Relaxed surfaces of TiO2 (C2/m)

Miller indices refer to the conventional cell with roughly a = 14.8 Å, b = 3.7 Å, c = 18.0 Å, beta = 97.2°. A slab's termination, or an adsorbate's site, needn't be the most stable one. Unless it was free, the lattice is the bulk crystal's, which may come from another functional.

A (111) slab (84 O and 42 Ti atoms), relaxed in r2SCAN+U:
126
Lattice="7.6105 0 0 -1.248 18.3314 0 0 0 24.4822" pbc="T T F"
O 6.601 12.908 7.343
O 0.956 2.456 7.397
O 1.814 10.33 7.545
O 4.476 7.726 7.611
O 2.531 18.157 7.619
O -0.299 5.097 7.85
O 5.26 15.585 7.76
O 1.712 13.17 7.943
O 3.662 2.7 8.003
Ti 0.175 14.031 8.144
O 6.488 0.271 8.181
Ti 2.137 3.587 8.195
O -0.339 8.123 8.218
O 4.525 10.692 8.159
O 0.306 15.959 8.234
O 2.318 5.519 8.289
Ti 4.73 1.204 8.421
Ti 5.519 9.004 8.429
Ti 2.78 11.672 8.359
Ti 6.22 16.94 8.501
Ti 0.62 6.499 8.584
Ti 0.182 1.593 8.833
O -0.703 10.462 8.836
Ti 5.823 12.036 8.778
O 4.193 13.105 8.807
O 1.274 0.01 8.879
O 6.158 2.649 8.886
Ti 0.976 9.526 8.949
Ti 3.677 6.875 9.029
O 2.025 7.901 9.01
Ti 1.681 17.336 9.002
O 4.817 5.355 9.222
O 2.797 15.796 9.205
Ti 6.337 4.493 9.339
Ti 4.327 14.948 9.268
O -0.654 13.522 9.705
O 1.316 3.081 9.759
O 4.055 0.565 9.938
O 4.89 8.333 9.946
O 2.083 11.035 9.879
O -0.033 5.925 10.148
O 5.593 16.351 10.069
O 5.537 11.778 10.81
O -0.073 1.315 10.875
O 0.686 9.335 11.004
O 1.384 17.236 11.05
O 3.398 6.739 11.092
O 4.514 14.455 11.241
O 6.517 4.01 11.308
Ti 6.704 13.158 11.632
Ti 1.082 2.715 11.694
Ti 3.737 0.333 11.916
Ti 4.548 8.1 11.938
O 3.463 9.704 11.887
Ti 1.765 10.788 11.856
O 0.525 12.208 11.938
O 2.513 1.769 12.01
O 4.206 17.61 11.959
Ti -0.251 5.63 12.144
O 6.232 7.151 12.075
O -0.597 14.981 12.112
Ti 5.36 16.062 12.069
O 1.402 4.537 12.168
Ti 4.77 11.044 12.341
O 3.116 12.137 12.306
Ti 6.758 0.611 12.409
O 5.107 1.694 12.366
O 5.895 9.521 12.404
O 3.996 4.467 12.55
Ti -0.029 8.573 12.547
O 1.995 14.908 12.473
O -0.946 17.395 12.518
Ti 2.755 5.886 12.629
O 1.054 6.969 12.598
Ti 0.769 16.342 12.568
Ti 3.426 13.961 12.786
Ti 5.425 3.514 12.851
O -0.006 2.219 13.238
O 5.615 12.66 13.174
O 1.121 9.934 13.391
O 1.875 17.775 13.431
O 3.83 7.337 13.479
O 4.586 15.354 13.603
O 6.59 4.9 13.672
O 4.547 10.753 14.334
O 6.529 0.318 14.408
O -0.374 8.34 14.535
O 0.455 16.111 14.54
O 2.432 5.637 14.605
O 3.195 13.588 14.719
O 5.177 3.146 14.777
Ti 5.789 12.18 15.146
Ti 0.178 1.726 15.213
O 1.704 0.874 15.28
O -0.302 11.316 15.265
Ti 3.54 7.145 15.538
O 2.49 8.772 15.475
Ti 0.838 9.798 15.456
Ti 1.577 17.669 15.482
O 5.219 6.209 15.649
O 5.96 14.026 15.596
Ti 4.326 15.078 15.648
O 3.232 16.663 15.598
O 0.324 3.568 15.677
Ti 6.305 4.639 15.708
Ti 3.895 10.173 15.898
Ti 4.648 18.062 15.975
Ti 1.736 4.997 16.124
Ti 6.608 7.67 16.054
Ti -0.222 15.469 16.058
O 4.199 0.712 16.244
O 2.196 11.154 16.195
Ti 4.345 2.64 16.339
O -0.008 5.981 16.324
O 4.857 8.55 16.264
Ti 2.369 13.084 16.285
O 5.628 16.402 16.299
O 2.809 3.502 16.533
O 0.845 13.973 16.476
O 4.813 11.575 16.633
O 6.847 1.094 16.717
O 2.704 6.341 16.938
O 0.04 8.945 16.873
O 0.725 16.846 16.863
O 5.526 3.769 17.14
O 3.553 14.216 17.082

A (111) slab (84 O and 42 Ti atoms), relaxed in r2SCAN+U:
126
Lattice="7.6105 0 0 -1.248 18.3314 0 0 0 24.4822" pbc="T T F"
O 0.91 2.383 6.143
O 6.604 12.902 6.088
O 1.831 10.319 6.292
O 4.496 7.73 6.353
O 2.485 18.177 6.366
O 5.231 15.569 6.503
O -0.109 4.992 6.644
O 1.718 13.16 6.682
O 3.564 2.718 6.804
O 6.446 0.256 6.93
Ti 2.025 3.608 6.925
O 4.535 10.687 6.906
Ti 0.182 14.023 6.885
O -0.315 8.1 6.968
O 0.286 15.951 6.966
O 2.388 5.534 7.072
Ti 2.789 11.667 7.107
Ti 4.673 1.232 7.173
Ti 5.54 8.998 7.177
Ti 6.192 16.929 7.238
Ti 0.682 6.51 7.369
Ti 5.83 12.027 7.523
Ti 0.137 1.556 7.581
O 6.114 2.641 7.632
O -0.688 10.456 7.574
O 4.197 13.097 7.559
Ti 0.994 9.519 7.695
Ti 1.659 17.329 7.745
O -0.01 18.315 7.656
Ti 3.725 6.851 7.77
O 2.052 7.905 7.781
O 4.939 5.397 7.931
O 2.778 15.794 7.939
Ti 4.307 14.941 8.013
Ti 6.411 4.461 8.099
O 1.217 3.117 8.498
O -0.637 13.513 8.451
O 2.081 11.034 8.625
O 4.032 0.562 8.687
O 4.915 8.335 8.697
O 5.569 16.342 8.809
O 0 5.941 8.919
O 7.516 1.311 9.634
O 5.541 11.771 9.554
O 3.424 6.719 9.836
O 0.686 9.336 9.758
O 1.391 17.219 9.803
O 4.51 14.449 9.99
O 6.529 4.011 10.067
Ti 1.062 2.718 10.437
Ti 6.701 13.158 10.37
O 3.454 9.698 10.627
Ti 1.757 10.788 10.606
Ti 3.732 0.337 10.663
O 2.501 1.77 10.719
Ti 4.551 8.094 10.681
O 0.518 12.209 10.684
O 4.205 17.612 10.709
O 6.236 7.152 10.832
O -0.59 14.981 10.845
Ti 5.366 16.064 10.81
O 1.407 4.537 10.924
Ti -0.241 5.636 10.902
O 5.1 1.693 11.133
O 5.891 9.521 11.149
Ti 4.758 11.038 11.079
O 3.109 12.135 11.056
Ti 6.752 0.608 11.169
O 3.999 4.463 11.3
Ti -0.035 8.579 11.3
O 2.007 14.903 11.261
Ti 0.776 16.337 11.317
O -0.945 17.392 11.269
Ti 2.76 5.883 11.376
O 1.063 6.975 11.353
Ti 3.446 13.956 11.543
Ti 5.427 3.514 11.612
O 5.598 12.662 11.915
O -0.003 2.226 11.99
O 1.096 9.952 12.146
O 3.83 7.337 12.223
O 1.869 17.788 12.179
O 4.604 15.36 12.346
O 6.586 4.903 12.428
O 4.517 10.733 13.063
O 6.55 0.328 13.169
O -0.397 8.339 13.285
O 0.474 16.113 13.294
O 2.435 5.638 13.355
O 5.16 3.156 13.532
O 3.287 13.557 13.482
Ti 5.718 12.21 13.883
O 1.724 0.876 14.044
Ti 0.198 1.733 13.967
O -0.417 11.278 14.048
O 2.465 8.768 14.203
Ti 0.793 9.821 14.211
Ti 1.6 17.676 14.236
Ti 3.523 7.153 14.286
O 6.005 14.032 14.349
O 3.269 16.686 14.325
O 0.32 3.576 14.424
O 5.205 6.218 14.407
Ti 4.37 15.115 14.4
Ti 6.298 4.648 14.459
Ti 3.837 10.164 14.614
Ti 4.675 18.074 14.74
Ti 6.587 7.675 14.805
Ti -0.167 15.444 14.808
Ti 1.729 5.004 14.874
O 2.13 11.14 14.912
O 4.22 0.72 15.011
O 4.832 8.572 15.014
Ti 4.338 2.649 15.098
O -0.018 5.987 15.075
Ti 2.478 13.067 15.055
O 5.671 16.417 15.051
O 0.94 13.956 15.179
O 2.801 3.512 15.295
O 4.636 11.675 15.34
O 6.877 1.109 15.475
O 0.021 8.944 15.628
O 0.773 16.829 15.615
O 2.687 6.352 15.689
O 3.598 14.285 15.837
O 5.523 3.775 15.894

A (111) slab with H2O added as an adsorbate (2 H, 85 O and 42 Ti atoms), relaxed in r2SCAN+U with the first 42 atoms held:
129
Lattice="7.6105 0 0 -1.248 18.3314 0 0 0 24.4822" pbc="T T F"
O 0.91 2.383 6.143
O 6.604 12.902 6.088
O 1.831 10.319 6.292
O 4.496 7.73 6.353
O 2.485 18.177 6.366
O 5.231 15.569 6.503
O -0.109 4.992 6.644
O 1.718 13.16 6.682
O 3.564 2.718 6.804
O 6.446 0.256 6.93
Ti 2.025 3.608 6.925
O 4.535 10.687 6.906
Ti 0.182 14.023 6.885
O -0.315 8.1 6.968
O 0.286 15.951 6.966
O 2.388 5.534 7.072
Ti 2.789 11.667 7.107
Ti 4.673 1.232 7.173
Ti 5.54 8.998 7.177
Ti 6.192 16.929 7.238
Ti 0.682 6.51 7.369
Ti 5.83 12.027 7.523
Ti 0.137 1.556 7.581
O 6.114 2.641 7.632
O -0.688 10.456 7.574
O 4.197 13.097 7.559
Ti 0.994 9.519 7.695
Ti 1.659 17.329 7.745
O -0.01 18.315 7.656
Ti 3.725 6.851 7.77
O 2.052 7.905 7.781
O 4.939 5.397 7.931
O 2.778 15.794 7.939
Ti 4.307 14.941 8.013
Ti 6.411 4.461 8.099
O 1.217 3.117 8.498
O -0.637 13.513 8.451
O 2.081 11.034 8.625
O 4.032 0.562 8.687
O 4.915 8.335 8.697
O 5.569 16.342 8.809
O 0 5.941 8.919
O 7.478 1.31 9.639
O 5.547 11.775 9.56
O 3.443 6.707 9.846
O 0.7 9.332 9.764
O 1.381 17.209 9.797
O 4.495 14.462 9.994
O 6.539 4.014 10.074
Ti 1.05 2.733 10.403
Ti 6.71 13.161 10.372
O 2.476 1.752 10.63
O 3.468 9.699 10.633
Ti 1.769 10.793 10.607
Ti 3.72 0.342 10.665
Ti 4.566 8.093 10.685
O 0.53 12.214 10.68
O 4.212 17.629 10.712
O 6.257 7.152 10.839
O -0.595 14.989 10.839
Ti 5.371 16.08 10.81
O 1.44 4.536 10.913
Ti -0.216 5.639 10.907
Ti 4.772 11.035 11.089
O 3.121 12.138 11.062
Ti 6.742 0.618 11.189
O 5.073 1.688 11.197
O 5.905 9.52 11.155
O 4.048 4.461 11.346
Ti -0.014 8.573 11.307
O 1.994 14.886 11.332
Ti 0.787 16.334 11.325
O -0.962 17.424 11.279
Ti 2.798 5.864 11.393
O 1.087 6.971 11.373
Ti 3.463 13.959 11.549
Ti 5.475 3.499 11.665
O -0.063 2.297 11.948
O 5.613 12.672 11.921
O 3.852 7.34 12.231
O 1.104 9.966 12.151
O 1.922 17.712 12.157
O 4.611 15.382 12.349
O 6.648 4.902 12.443
O 4.527 10.738 13.071
O 2.014 1.237 13.239
O 6.626 0.444 13.336
O -0.37 8.343 13.291
O 0.319 16.265 13.274
O 2.515 5.6 13.38
O 3.377 13.533 13.481
O 5.235 3.171 13.609
Ti 0.485 1.77 13.795
Ti 5.7 12.245 13.894
O -0.451 11.279 14.071
O 2.492 8.767 14.206
Ti 0.797 9.844 14.21
Ti 1.398 17.916 14.196
Ti 3.573 7.164 14.292
O 3.242 16.749 14.269
O 5.276 6.233 14.406
O 5.984 14.068 14.394
Ti 4.364 15.153 14.406
O 0.432 3.53 14.461
Ti 6.388 4.679 14.476
Ti 3.847 10.155 14.615
Ti 4.498 18.038 14.731
O 4.009 0.734 14.824
Ti 6.641 7.669 14.813
Ti -0.126 15.454 14.789
Ti 1.849 4.965 14.915
O 2.126 11.135 14.901
O 4.868 8.582 15.015
Ti 2.523 13.053 15.028
O 0.975 13.923 15.002
O 0.078 5.991 15.067
O 5.61 16.501 15.105
Ti 4.508 2.641 15.208
O 1.093 0.569 15.272
O 4.583 11.719 15.34
O 2.948 3.512 15.412
O 0.053 8.957 15.636
O 0.852 16.701 15.631
O 2.764 6.356 15.707
O 3.558 14.346 15.829
O 5.66 3.884 15.945
H -0.436 18.262 15.936
O 5.96 1.219 16.023
H 6.748 1.555 16.463

A (111) slab with H2O added as an adsorbate (2 H, 85 O and 42 Ti atoms), relaxed in r2SCAN+U with the first 42 atoms held:
129
Lattice="7.6105 0 0 -1.248 18.3314 0 0 0 24.4822" pbc="T T F"
O 0.91 2.383 6.143
O 6.604 12.902 6.088
O 1.831 10.319 6.292
O 4.496 7.73 6.353
O 2.485 18.177 6.366
O 5.231 15.569 6.503
O -0.109 4.992 6.644
O 1.718 13.16 6.682
O 3.564 2.718 6.804
O 6.446 0.256 6.93
Ti 2.025 3.608 6.925
O 4.535 10.687 6.906
Ti 0.182 14.023 6.885
O -0.315 8.1 6.968
O 0.286 15.951 6.966
O 2.388 5.534 7.072
Ti 2.789 11.667 7.107
Ti 4.673 1.232 7.173
Ti 5.54 8.998 7.177
Ti 6.192 16.929 7.238
Ti 0.682 6.51 7.369
Ti 5.83 12.027 7.523
Ti 0.137 1.556 7.581
O 6.114 2.641 7.632
O -0.688 10.456 7.574
O 4.197 13.097 7.559
Ti 0.994 9.519 7.695
Ti 1.659 17.329 7.745
O -0.01 18.315 7.656
Ti 3.725 6.851 7.77
O 2.052 7.905 7.781
O 4.939 5.397 7.931
O 2.778 15.794 7.939
Ti 4.307 14.941 8.013
Ti 6.411 4.461 8.099
O 1.217 3.117 8.498
O -0.637 13.513 8.451
O 2.081 11.034 8.625
O 4.032 0.562 8.687
O 4.915 8.335 8.697
O 5.569 16.342 8.809
O 0 5.941 8.919
O 7.501 1.31 9.618
O 5.556 11.773 9.564
O 0.703 9.332 9.762
O 1.365 17.237 9.804
O 3.445 6.705 9.87
O 4.472 14.457 9.984
O 6.548 4.005 10.061
Ti 1.044 2.732 10.426
Ti -0.885 13.145 10.378
O 3.488 9.706 10.636
Ti 1.792 10.783 10.604
Ti 3.697 0.34 10.661
O 2.472 1.776 10.715
Ti 4.558 8.085 10.687
O 0.552 12.209 10.685
O 4.166 17.599 10.698
O 6.262 7.167 10.838
Ti 5.331 16.044 10.804
O 1.431 4.534 10.934
Ti -0.204 5.658 10.891
O -0.626 14.983 10.852
Ti 6.714 0.591 11.134
O 5.074 1.696 11.113
Ti 4.793 11.047 11.106
O 3.133 12.136 11.074
O 5.918 9.53 11.168
O 1.954 14.921 11.2
O -0.98 17.39 11.247
Ti -0.014 8.592 11.313
Ti 0.729 16.353 11.32
O 4.029 4.452 11.372
O 1.087 6.972 11.383
Ti 2.785 5.872 11.454
Ti 3.378 13.973 11.528
Ti 5.47 3.499 11.608
O 5.651 12.655 11.926
O -0.057 2.225 11.962
O 1.163 9.941 12.143
O 3.852 7.354 12.245
O 1.809 17.814 12.188
O 4.55 15.347 12.343
O 6.62 4.922 12.404
O 6.473 0.285 13.127
O 4.595 10.773 13.106
O -0.34 8.395 13.301
O 0.404 16.117 13.291
O 2.503 5.629 13.429
O 5.36 3.096 13.547
O 3.079 13.644 13.454
Ti 0.067 1.803 13.912
Ti 5.854 12.184 13.9
O -0.196 11.387 14.002
O 1.521 0.843 14.082
O 2.537 8.79 14.249
Ti 0.9 9.827 14.214
Ti 1.501 17.726 14.233
Ti 3.571 7.15 14.307
O 5.913 14.045 14.335
O 3.182 16.667 14.315
O 0.447 3.587 14.351
Ti 6.435 4.752 14.403
O 5.282 6.255 14.372
Ti 4.273 15.077 14.38
Ti 3.959 10.196 14.684
Ti 4.546 18.051 14.669
Ti 6.655 7.718 14.823
Ti -0.276 15.503 14.816
O 4.101 0.707 14.939
Ti 1.882 4.924 15.027
O 0.075 6.042 15.04
O 2.258 11.186 14.976
Ti 2.285 13.117 15.024
Ti 4.642 2.61 15.147
O 4.9 8.571 15.052
O 5.563 16.433 15.06
O 3.073 3.483 15.308
O 0.767 14.011 15.278
O 6.543 1.292 15.396
O 4.948 11.545 15.408
O 0.089 9.003 15.635
O 0.679 16.875 15.619
O 2.813 6.339 15.749
O 3.503 14.2 15.817
O 5.76 3.884 15.903
H 0.017 4.105 16.875
O 0.971 4.278 16.985
H 1.361 3.429 17.219

A (111) slab with H2O added as an adsorbate (2 H, 85 O and 42 Ti atoms), relaxed in r2SCAN+U with the first 42 atoms held:
129
Lattice="7.6105 0 0 -1.248 18.3314 0 0 0 24.4822" pbc="T T F"
O 0.91 2.383 6.143
O 6.604 12.902 6.088
O 1.831 10.319 6.292
O 4.496 7.73 6.353
O 2.485 18.177 6.366
O 5.231 15.569 6.503
O -0.109 4.992 6.644
O 1.718 13.16 6.682
O 3.564 2.718 6.804
O 6.446 0.256 6.93
Ti 2.025 3.608 6.925
O 4.535 10.687 6.906
Ti 0.182 14.023 6.885
O -0.315 8.1 6.968
O 0.286 15.951 6.966
O 2.388 5.534 7.072
Ti 2.789 11.667 7.107
Ti 4.673 1.232 7.173
Ti 5.54 8.998 7.177
Ti 6.192 16.929 7.238
Ti 0.682 6.51 7.369
Ti 5.83 12.027 7.523
Ti 0.137 1.556 7.581
O 6.114 2.641 7.632
O -0.688 10.456 7.574
O 4.197 13.097 7.559
Ti 0.994 9.519 7.695
Ti 1.659 17.329 7.745
O -0.01 18.315 7.656
Ti 3.725 6.851 7.77
O 2.052 7.905 7.781
O 4.939 5.397 7.931
O 2.778 15.794 7.939
Ti 4.307 14.941 8.013
Ti 6.411 4.461 8.099
O 1.217 3.117 8.498
O -0.637 13.513 8.451
O 2.081 11.034 8.625
O 4.032 0.562 8.687
O 4.915 8.335 8.697
O 5.569 16.342 8.809
O 0 5.941 8.919
O 7.5 1.314 9.627
O 5.556 11.772 9.561
O 3.455 6.698 9.844
O 0.698 9.336 9.758
O 1.367 17.236 9.797
O 4.472 14.457 9.984
O 6.543 4.006 10.08
Ti 1.037 2.729 10.433
Ti -0.887 13.148 10.376
O 3.485 9.706 10.629
Ti 1.786 10.786 10.603
Ti 3.702 0.347 10.658
O 2.471 1.775 10.717
Ti 4.574 8.102 10.686
O 0.55 12.211 10.684
O 4.17 17.606 10.702
O 6.26 7.158 10.844
O -0.627 14.982 10.846
Ti 5.331 16.05 10.803
O 1.438 4.536 10.915
Ti -0.219 5.64 10.901
Ti 6.717 0.6 11.146
O 5.075 1.697 11.135
Ti 4.789 11.048 11.099
O 3.133 12.135 11.067
O 5.913 9.523 11.17
O 1.955 14.915 11.207
O -0.98 17.392 11.25
Ti -0.002 8.576 11.304
Ti 0.731 16.351 11.309
O 4.045 4.457 11.412
Ti 2.795 5.87 11.382
O 1.089 6.974 11.355
Ti 3.383 13.972 11.529
Ti 5.482 3.49 11.674
O 5.65 12.652 11.922
O -0.051 2.237 11.986
O 1.156 9.938 12.14
O 3.843 7.354 12.225
O 1.812 17.804 12.176
O 4.55 15.349 12.342
O 6.645 4.908 12.432
O 6.486 0.302 13.132
O 4.575 10.771 13.099
O -0.335 8.373 13.296
O 0.399 16.115 13.276
O 2.463 5.655 13.363
O 3.112 13.612 13.455
O 5.367 3.076 13.615
Ti 5.833 12.183 13.896
Ti 0.058 1.784 13.965
O -0.231 11.359 14.003
O 1.531 0.855 14.055
O 2.531 8.79 14.236
Ti 0.883 9.823 14.21
Ti 1.5 17.716 14.206
O 5.281 6.27 14.346
Ti 3.588 7.174 14.285
O 5.916 14.031 14.333
O 3.165 16.641 14.324
Ti 4.275 15.067 14.384
O 0.386 3.58 14.48
Ti 6.364 4.697 14.466
Ti 4.537 18.036 14.647
Ti 3.939 10.199 14.675
O 4.103 0.71 14.834
Ti 6.652 7.702 14.814
Ti -0.274 15.499 14.803
Ti 1.8 5.008 14.879
O 4.891 8.571 15.042
O 2.237 11.174 14.973
Ti 2.297 13.107 15.024
O 5.56 16.412 15.036
O 0.063 6.026 15.08
Ti 4.446 2.631 15.225
O 0.78 14.003 15.25
O 2.922 3.504 15.27
O 4.911 11.554 15.403
O 6.63 1.152 15.468
O 0.079 8.99 15.63
O 0.668 16.875 15.599
O 2.782 6.333 15.697
O 3.505 14.196 15.822
O 5.573 3.967 15.914
H 5.655 1.526 17.044
O 4.769 1.89 17.257
H 4.957 2.686 17.771

A (111) slab with H2O added as an adsorbate (2 H, 85 O and 42 Ti atoms), relaxed in r2SCAN+U with the first 42 atoms held:
129
Lattice="7.6105 0 0 -1.248 18.3314 0 0 0 24.4822" pbc="T T F"
O 0.91 2.383 6.143
O 6.604 12.902 6.088
O 1.831 10.319 6.292
O 4.496 7.73 6.353
O 2.485 18.177 6.366
O 5.231 15.569 6.503
O -0.109 4.992 6.644
O 1.718 13.16 6.682
O 3.564 2.718 6.804
O 6.446 0.256 6.93
Ti 2.025 3.608 6.925
O 4.535 10.687 6.906
Ti 0.182 14.023 6.885
O -0.315 8.1 6.968
O 0.286 15.951 6.966
O 2.388 5.534 7.072
Ti 2.789 11.667 7.107
Ti 4.673 1.232 7.173
Ti 5.54 8.998 7.177
Ti 6.192 16.929 7.238
Ti 0.682 6.51 7.369
Ti 5.83 12.027 7.523
Ti 0.137 1.556 7.581
O 6.114 2.641 7.632
O -0.688 10.456 7.574
O 4.197 13.097 7.559
Ti 0.994 9.519 7.695
Ti 1.659 17.329 7.745
O -0.01 18.315 7.656
Ti 3.725 6.851 7.77
O 2.052 7.905 7.781
O 4.939 5.397 7.931
O 2.778 15.794 7.939
Ti 4.307 14.941 8.013
Ti 6.411 4.461 8.099
O 1.217 3.117 8.498
O -0.637 13.513 8.451
O 2.081 11.034 8.625
O 4.032 0.562 8.687
O 4.915 8.335 8.697
O 5.569 16.342 8.809
O 0 5.941 8.919
O 7.503 1.308 9.624
O 5.558 11.77 9.566
O 3.449 6.708 9.836
O 0.691 9.332 9.787
O 1.369 17.233 9.806
O 4.469 14.459 9.987
O 6.562 3.999 10.058
Ti 1.042 2.726 10.426
Ti -0.882 13.145 10.378
O 3.485 9.71 10.628
Ti 1.776 10.767 10.603
Ti 3.698 0.337 10.663
O 2.475 1.777 10.714
Ti 4.577 8.111 10.683
O 0.552 12.208 10.687
O 4.167 17.601 10.702
O -0.625 14.982 10.849
Ti 5.331 16.044 10.807
O 1.447 4.54 10.901
Ti -0.199 5.664 10.889
O 6.259 7.16 10.857
Ti 6.718 0.589 11.145
O 5.077 1.696 11.115
Ti 4.782 11.061 11.106
O 3.132 12.138 11.069
O 5.908 9.525 11.195
O 1.954 14.919 11.224
Ti 0.73 16.353 11.324
O -0.98 17.391 11.252
O 4.06 4.463 11.352
Ti 2.801 5.867 11.371
O 1.089 6.976 11.379
Ti -0.015 8.587 11.372
Ti 3.383 13.97 11.535
Ti 5.491 3.492 11.602
O 5.652 12.657 11.927
O -0.051 2.227 11.975
O 3.834 7.365 12.213
O 1.154 9.944 12.158
O 1.804 17.817 12.189
O 4.554 15.349 12.346
O 6.663 4.893 12.403
O 6.463 0.288 13.136
O 4.566 10.784 13.102
O 2.516 5.622 13.346
O 0.391 16.122 13.291
O -0.331 8.373 13.373
O 5.379 3.09 13.548
O 3.122 13.618 13.463
Ti 0.045 1.798 13.941
Ti 5.828 12.186 13.907
O -0.248 11.348 14.019
O 1.488 0.825 14.091
O 2.527 8.783 14.241
Ti 0.861 9.799 14.226
Ti 1.489 17.724 14.239
O 5.318 6.273 14.28
Ti 3.614 7.178 14.255
O 5.912 14.046 14.348
O 3.172 16.668 14.316
O 0.439 3.58 14.425
Ti 6.435 4.744 14.399
Ti 4.275 15.084 14.391
Ti 3.923 10.203 14.672
Ti 4.525 18.056 14.676
Ti -0.279 15.496 14.814
O 4.076 0.712 14.924
Ti 1.892 4.945 14.867
Ti 6.66 7.687 14.966
O 4.878 8.575 15.046
O 2.235 11.182 14.975
Ti 2.302 13.109 15.028
Ti 4.598 2.628 15.134
O 0.119 6.002 15.05
O 5.558 16.439 15.059
O 3.022 3.479 15.237
O 0.779 13.998 15.241
O 6.504 1.303 15.405
O 4.898 11.558 15.408
O 0.68 16.858 15.623
O 2.853 6.312 15.682
O 0.097 9.011 15.692
O 3.5 14.218 15.825
O 5.64 3.971 15.886
H 5.869 5.919 16.939
O 5.959 6.886 16.975
H 5.067 7.207 17.153

A (111) slab with NH3 added as an adsorbate (3 H, 1 N, 84 O and 42 Ti atoms), relaxed in r2SCAN+U with the first 42 atoms held:
130
Lattice="7.6105 0 0 -1.248 18.3314 0 0 0 24.4822" pbc="T T F"
O 0.91 2.383 6.143
O 6.604 12.902 6.088
O 1.831 10.319 6.292
O 4.496 7.73 6.353
O 2.485 18.177 6.366
O 5.231 15.569 6.503
O -0.109 4.992 6.644
O 1.718 13.16 6.682
O 3.564 2.718 6.804
O 6.446 0.256 6.93
Ti 2.025 3.608 6.925
O 4.535 10.687 6.906
Ti 0.182 14.023 6.885
O -0.315 8.1 6.968
O 0.286 15.951 6.966
O 2.388 5.534 7.072
Ti 2.789 11.667 7.107
Ti 4.673 1.232 7.173
Ti 5.54 8.998 7.177
Ti 6.192 16.929 7.238
Ti 0.682 6.51 7.369
Ti 5.83 12.027 7.523
Ti 0.137 1.556 7.581
O 6.114 2.641 7.632
O -0.688 10.456 7.574
O 4.197 13.097 7.559
Ti 0.994 9.519 7.695
Ti 1.659 17.329 7.745
O -0.01 18.315 7.656
Ti 3.725 6.851 7.77
O 2.052 7.905 7.781
O 4.939 5.397 7.931
O 2.778 15.794 7.939
Ti 4.307 14.941 8.013
Ti 6.411 4.461 8.099
O 1.217 3.117 8.498
O -0.637 13.513 8.451
O 2.081 11.034 8.625
O 4.032 0.562 8.687
O 4.915 8.335 8.697
O 5.569 16.342 8.809
O 0 5.941 8.919
O 7.501 1.309 9.623
O 5.559 11.77 9.561
O 3.448 6.71 9.837
O 0.691 9.333 9.784
O 1.367 17.233 9.804
O 4.468 14.459 9.985
O 6.561 4 10.061
Ti 1.039 2.726 10.427
Ti -0.883 13.145 10.378
O 3.484 9.708 10.627
Ti 1.773 10.766 10.601
Ti 3.696 0.337 10.662
O 2.471 1.775 10.716
Ti 4.577 8.11 10.685
O 0.551 12.208 10.687
O 4.165 17.6 10.701
O -0.626 14.983 10.848
Ti 5.329 16.043 10.807
O 1.441 4.537 10.908
Ti -0.205 5.661 10.895
O 6.259 7.16 10.854
Ti 6.714 0.589 11.142
O 5.074 1.696 11.113
Ti 4.779 11.06 11.098
O 3.131 12.139 11.058
O 5.907 9.525 11.192
O 1.951 14.918 11.22
O -0.981 17.391 11.25
O 4.052 4.459 11.342
Ti 0.728 16.352 11.321
Ti 2.797 5.868 11.37
O 1.088 6.973 11.378
Ti -0.017 8.585 11.374
Ti 3.381 13.968 11.53
Ti 5.484 3.493 11.604
O 5.651 12.656 11.923
O -0.055 2.224 11.976
O 3.84 7.357 12.219
O 1.158 9.946 12.155
O 1.804 17.813 12.188
O 4.551 15.347 12.345
O 6.646 4.899 12.413
O 6.459 0.282 13.131
O 4.554 10.79 13.091
O 2.517 5.617 13.344
O 0.389 16.118 13.289
O -0.328 8.376 13.359
O 5.358 3.088 13.545
O 3.117 13.614 13.458
Ti 0.042 1.782 13.939
Ti 5.822 12.182 13.901
O -0.252 11.35 14.011
O 1.49 0.818 14.087
O 2.516 8.776 14.242
Ti 0.85 9.796 14.219
Ti 1.484 17.71 14.235
O 5.303 6.261 14.339
Ti 3.595 7.175 14.263
O 5.906 14.038 14.347
O 3.164 16.655 14.315
O 0.424 3.568 14.428
Ti 6.419 4.722 14.421
Ti 4.268 15.075 14.389
Ti 3.913 10.203 14.658
Ti 4.523 18.044 14.672
Ti -0.286 15.489 14.81
O 4.072 0.698 14.926
Ti 1.876 4.939 14.856
O 0.112 5.99 15.042
Ti 6.642 7.678 14.958
O 4.87 8.576 15.015
O 2.227 11.178 14.975
Ti 2.292 13.104 15.02
Ti 4.571 2.613 15.125
O 5.552 16.43 15.058
O 3.001 3.471 15.238
O 0.769 13.992 15.242
O 6.51 1.279 15.403
O 4.897 11.543 15.405
O 0.672 16.85 15.623
O 2.819 6.307 15.684
O 0.093 9.012 15.684
O 3.493 14.206 15.824
O 5.629 3.921 15.891
H 5.624 6.164 17.087
N 6.092 7.067 17.082
H 5.463 7.743 17.497
H 6.912 6.997 17.674
